Relaxed structures from a DFT study of SiIN(C(CH3)(NCH3))(CH3) adsorbed on Sc/Si-terminated ScSi(010) (axes c < a < b)

They can include metastable forms and reference structures, such as a clean host or a free molecule. Learned potentials proposed many of the starting structures, and made any amorphous part.

A slab (C4H9IN2Sc32Si33), relaxed in rev-vdW-DF2 with the first 32 atoms held:
81
Lattice="10.8048 0 0 -0.896 10.7675 0 0 0 25" pbc="T T F"
Sc 0.619 0.673 6
Sc 6.022 0.673 6
Sc 3.096 3.365 6
Sc 8.499 3.365 6
Sc 0.171 6.057 6
Sc 5.574 6.057 6
Sc 2.648 8.749 6
Sc 8.051 8.749 6
Si 3.321 0.673 6.562
Si 8.723 0.673 6.562
Si 0.395 3.365 6.562
Si 5.798 3.365 6.562
Si 2.873 6.057 6.562
Si 8.275 6.057 6.562
Si -0.053 8.749 6.562
Si 5.35 8.749 6.562
Si 4.559 2.019 8.182
Si 9.961 2.019 8.182
Si 1.634 4.711 8.182
Si 7.036 4.711 8.182
Si 4.111 7.403 8.182
Si 9.514 7.403 8.182
Si 1.186 10.095 8.182
Si 6.588 10.095 8.182
Sc 1.858 2.019 8.744
Sc 7.26 2.019 8.744
Sc 4.335 4.711 8.744
Sc 9.738 4.711 8.744
Sc 1.41 7.403 8.744
Sc 6.812 7.403 8.744
Sc 3.887 10.095 8.744
Sc 9.289 10.095 8.744
Sc 4.564 2.005 10.945
Sc 7.044 4.691 10.908
Sc 4.084 7.421 10.907
Sc 9.556 7.388 10.922
Sc 1.217 10.092 10.928
Sc 9.941 2.023 10.987
Sc 1.594 4.71 10.972
Sc 6.604 10.13 10.953
Si 6.852 7.431 11.427
Si 9.334 10.095 11.436
Si 1.845 2.022 11.52
Si 7.255 2.034 11.529
Si 4.282 4.673 11.457
Si 3.906 10.1 11.518
Si 9.719 4.715 11.572
Si 1.421 7.387 11.555
Si 5.537 6.09 12.832
Si 8.157 8.743 12.974
Si 0.593 0.63 13.109
Si 6.023 0.708 13.129
Si 3.076 3.379 13.175
Si 8.463 3.357 13.156
Si 0.157 6.039 13.232
Si 2.699 8.759 13.171
Sc 3.307 0.684 13.6
Sc -0.019 8.747 13.591
Sc 5.791 3.51 13.69
Sc 2.987 6.085 13.725
Sc 0.35 3.291 13.777
Sc 8.069 6.126 13.752
Sc 5.503 8.759 13.769
Sc 8.628 0.342 14.126
Si 5.533 5.874 15.191
N 6.806 7.284 15.501
N 6.735 9.761 15.557
H 7.486 1.1 15.928
C 6.097 8.527 15.903
H 8.636 6.17 15.95
C 7.116 0.127 16.332
H 6.012 0.218 16.309
I 10.366 2.173 16.311
C 7.997 7.003 16.337
H 8.623 7.908 16.409
H 4.956 7.426 17.349
C 5.444 8.408 17.263
H 7.466 0.101 17.377
H 7.714 6.67 17.351
H 4.67 9.167 17.43
H 6.18 8.495 18.089

A slab (C4H9IN2Sc32Si33), relaxed in rev-vdW-DF2 with the first 32 atoms held:
81
Lattice="10.8048 0 0 -0.896 10.7675 0 0 0 25" pbc="T T F"
Sc 0.619 0.673 6
Sc 6.022 0.673 6
Sc 3.096 3.365 6
Sc 8.499 3.365 6
Sc 0.171 6.057 6
Sc 5.574 6.057 6
Sc 2.648 8.749 6
Sc 8.051 8.749 6
Si 3.321 0.673 6.562
Si 8.723 0.673 6.562
Si 0.395 3.365 6.562
Si 5.798 3.365 6.562
Si 2.873 6.057 6.562
Si 8.275 6.057 6.562
Si -0.053 8.749 6.562
Si 5.35 8.749 6.562
Si 4.559 2.019 8.182
Si 9.961 2.019 8.182
Si 1.634 4.711 8.182
Si 7.036 4.711 8.182
Si 4.111 7.403 8.182
Si 9.514 7.403 8.182
Si 1.186 10.095 8.182
Si 6.588 10.095 8.182
Sc 1.858 2.019 8.744
Sc 7.26 2.019 8.744
Sc 4.335 4.711 8.744
Sc 9.738 4.711 8.744
Sc 1.41 7.403 8.744
Sc 6.812 7.403 8.744
Sc 3.887 10.095 8.744
Sc 9.289 10.095 8.744
Sc 4.574 2.041 10.938
Sc 9.961 1.998 10.929
Sc 1.65 4.73 10.944
Sc 7.075 4.719 10.931
Sc 9.511 7.37 10.929
Sc 1.173 10.082 10.938
Sc 6.554 10.095 10.932
Sc 4.102 7.443 10.952
Si 9.266 10.065 11.433
Si 1.852 1.989 11.489
Si 7.269 2.011 11.499
Si 9.773 4.694 11.515
Si 4.376 4.76 11.471
Si 1.411 7.406 11.534
Si 6.807 7.409 11.487
Si 3.857 10.128 11.542
Si 0.556 0.59 13.036
Si 3.106 3.425 12.995
Si 8.553 3.359 13.142
Si 5.591 6.092 13.145
Si 8.043 8.752 13.136
Si 6.001 0.691 13.167
Si 0.17 6.032 13.163
Si 2.631 8.801 13.195
Sc 8.726 0.665 13.573
Sc 5.882 3.413 13.566
Sc 8.27 6.067 13.579
Sc -0.087 8.738 13.584
Sc 5.358 8.76 13.597
Sc 2.877 6.079 13.708
Sc 3.19 0.821 13.823
Sc 0.483 3.216 13.808
Si 3.942 3.396 15.279
C 1.697 1.623 15.58
N 0.762 2.678 15.724
H 0.261 0.046 15.846
N 3.114 1.927 15.883
H 1.05 10.214 15.914
C 1.277 0.29 16.196
I 2.882 5.727 16.57
H 3.727 0.23 17.049
H 10.434 3.876 17.016
C 3.755 1.33 17.082
H 4.811 1.637 17.108
C 0.309 3.01 17.064
H 1.262 0.307 17.301
H 10.562 2.177 17.542
H 1.147 3.287 17.732
H 3.263 1.667 18.009

A slab (C4H9IN2Sc32Si33), relaxed in rev-vdW-DF2 with the first 32 atoms held:
81
Lattice="10.8048 0 0 -0.896 10.7675 0 0 0 25" pbc="T T F"
Sc 0.619 0.673 6
Sc 6.022 0.673 6
Sc 3.096 3.365 6
Sc 8.499 3.365 6
Sc 0.171 6.057 6
Sc 5.574 6.057 6
Sc 2.648 8.749 6
Sc 8.051 8.749 6
Si 3.321 0.673 6.562
Si 8.723 0.673 6.562
Si 0.395 3.365 6.562
Si 5.798 3.365 6.562
Si 2.873 6.057 6.562
Si 8.275 6.057 6.562
Si -0.053 8.749 6.562
Si 5.35 8.749 6.562
Si 4.559 2.019 8.182
Si 9.961 2.019 8.182
Si 1.634 4.711 8.182
Si 7.036 4.711 8.182
Si 4.111 7.403 8.182
Si 9.514 7.403 8.182
Si 1.186 10.095 8.182
Si 6.588 10.095 8.182
Sc 1.858 2.019 8.744
Sc 7.26 2.019 8.744
Sc 4.335 4.711 8.744
Sc 9.738 4.711 8.744
Sc 1.41 7.403 8.744
Sc 6.812 7.403 8.744
Sc 3.887 10.095 8.744
Sc 9.289 10.095 8.744
Sc 4.562 2.012 10.941
Sc 9.961 2.019 10.932
Sc 1.634 4.722 10.939
Sc 7.047 4.703 10.919
Sc 9.51 7.4 10.932
Sc 1.182 10.101 10.941
Sc 6.573 10.088 10.946
Sc 4.101 7.409 10.952
Si 1.867 2.027 11.506
Si 7.258 2.007 11.505
Si 4.334 4.711 11.467
Si 9.745 4.713 11.504
Si 1.406 7.414 11.518
Si 6.809 7.398 11.488
Si 3.879 10.098 11.534
Si 9.283 10.095 11.488
Si 0.601 0.673 13.128
Si 3.099 3.408 13.087
Si 5.594 6.02 13.07
Si 2.623 8.786 13.142
Si 6.023 0.65 13.167
Si 8.511 3.359 13.164
Si 0.172 6.066 13.154
Si 8.036 8.741 13.154
Sc 8.718 0.661 13.578
Sc 0.429 3.373 13.608
Sc 5.802 3.367 13.581
Sc 8.268 6.054 13.575
Sc -0.072 8.757 13.588
Sc 2.909 6.096 13.726
Sc 5.333 8.671 13.695
Sc 3.298 0.756 13.809
H 5.254 2.564 15.729
H 1.063 3.695 15.751
H 5.424 4.414 15.819
N 3.32 1.263 15.862
H 0.774 1.876 15.942
C 2.823 2.507 16.176
C 1.354 2.742 16.293
C 5.011 3.498 16.288
N 3.563 3.614 16.387
I 4.657 7.324 16.381
Si 2.675 5.28 16.502
H 3.416 10.29 16.498
C 4.001 0.495 16.908
H 4.907 0.991 17.308
H 1.069 2.985 17.337
H 5.489 3.397 17.275
H 3.328 0.295 17.763

A slab (C4H9IN2Sc32Si33), relaxed in rev-vdW-DF2 with the first 32 atoms held:
81
Lattice="10.8048 0 0 -0.896 10.7675 0 0 0 25" pbc="T T F"
Sc 0.619 0.673 6
Sc 6.022 0.673 6
Sc 3.096 3.365 6
Sc 8.499 3.365 6
Sc 0.171 6.057 6
Sc 5.574 6.057 6
Sc 2.648 8.749 6
Sc 8.051 8.749 6
Si 3.321 0.673 6.562
Si 8.723 0.673 6.562
Si 0.395 3.365 6.562
Si 5.798 3.365 6.562
Si 2.873 6.057 6.562
Si 8.275 6.057 6.562
Si -0.053 8.749 6.562
Si 5.35 8.749 6.562
Si 4.559 2.019 8.182
Si 9.961 2.019 8.182
Si 1.634 4.711 8.182
Si 7.036 4.711 8.182
Si 4.111 7.403 8.182
Si 9.514 7.403 8.182
Si 1.186 10.095 8.182
Si 6.588 10.095 8.182
Sc 1.858 2.019 8.744
Sc 7.26 2.019 8.744
Sc 4.335 4.711 8.744
Sc 9.738 4.711 8.744
Sc 1.41 7.403 8.744
Sc 6.812 7.403 8.744
Sc 3.887 10.095 8.744
Sc 9.289 10.095 8.744
Sc 4.553 2.015 10.949
Sc 9.972 2.038 10.946
Sc 1.625 4.699 10.947
Sc 7.018 4.736 10.916
Sc 4.112 7.383 10.948
Sc 9.514 7.421 10.928
Sc 1.19 10.082 10.934
Sc 6.595 10.1 10.946
Si 1.866 2.014 11.499
Si 7.278 2.049 11.476
Si 4.324 4.691 11.518
Si 9.728 4.734 11.463
Si 1.409 7.386 11.509
Si 6.811 7.418 11.517
Si 3.879 10.055 11.482
Si 9.286 10.104 11.507
Si 6.062 0.679 13.015
Si 8.446 3.48 13.029
Si 0.691 0.621 13.082
Si 3.034 3.374 13.131
Si 0.155 6.021 13.162
Si 5.558 6.023 13.18
Si 2.646 8.732 13.168
Si 8.059 8.785 13.169
Sc 2.85 6.039 13.602
Sc 8.263 6.084 13.574
Sc -0.042 8.72 13.581
Sc 5.338 8.727 13.639
Sc 3.361 0.673 13.665
Sc 5.774 3.306 13.724
Sc 8.823 0.877 13.81
Sc 0.215 3.246 13.789
Si 6.495 0.026 15.306
N 9.83 2.222 15.298
C 8.43 2.175 15.615
N 7.97 0.81 15.951
H 0.964 2.856 15.965
H 8.08 4.262 15.96
I 4.391 1.822 16.258
C 0.073 2.26 16.316
C 7.913 3.295 16.476
H 0.504 1.274 16.572
H 6.843 3.196 16.709
H 8.8 10.679 16.837
C 8.637 0.098 17.066
H 10.55 2.762 17.243
H 7.254 9.89 17.225
H 8.445 3.364 17.448
H 8.568 0.683 17.999
